Relaxed surfaces of OBiI (P4/nmm)

Miller indices refer to the conventional cell with roughly a = 4.0 Å, c = 9.1 Å. A slab's termination, or an adsorbate's site, needn't be the most stable one. Unless it was free, the lattice is the bulk crystal's, which may come from another functional.

A (001) slab (4 Bi, 4 I and 4 O atoms), relaxed in r2SCAN+rVV10:
12
Lattice="3.9906 0 0 0 3.9906 0 0 0 29.8184" pbc="T T F"
I 2.993 2.993 7.214
Bi 0.998 0.998 9.069
O 2.993 0.998 10.288
O 0.998 2.993 10.288
Bi 2.993 2.993 11.508
I 0.998 0.998 13.347
I 2.993 2.993 16.471
Bi 0.998 0.998 18.311
O 2.993 0.998 19.53
O 0.998 2.993 19.53
Bi 2.993 2.993 20.75
I 0.998 0.998 22.604

A (001) slab (6 Bi, 6 I and 6 O atoms), relaxed in r2SCAN+rVV10 with the first 6 atoms held:
18
Lattice="3.9906 0 0 0 3.9906 0 0 0 39.0586" pbc="T T F"
I 2.993 2.993 16.47
Bi 0.998 0.998 18.311
O 2.993 0.998 19.529
O 0.998 2.993 19.529
Bi 2.993 2.993 20.747
I 0.998 0.998 22.588
I 2.993 2.993 7.214
Bi 0.998 0.998 9.069
O 2.993 0.998 10.288
O 0.998 2.993 10.288
Bi 2.993 2.993 11.508
I 0.998 0.998 13.347
I 2.993 2.993 25.711
Bi 0.998 0.998 27.551
O 2.993 0.998 28.771
O 0.998 2.993 28.771
Bi 2.993 2.993 29.99
I 0.998 0.998 31.845
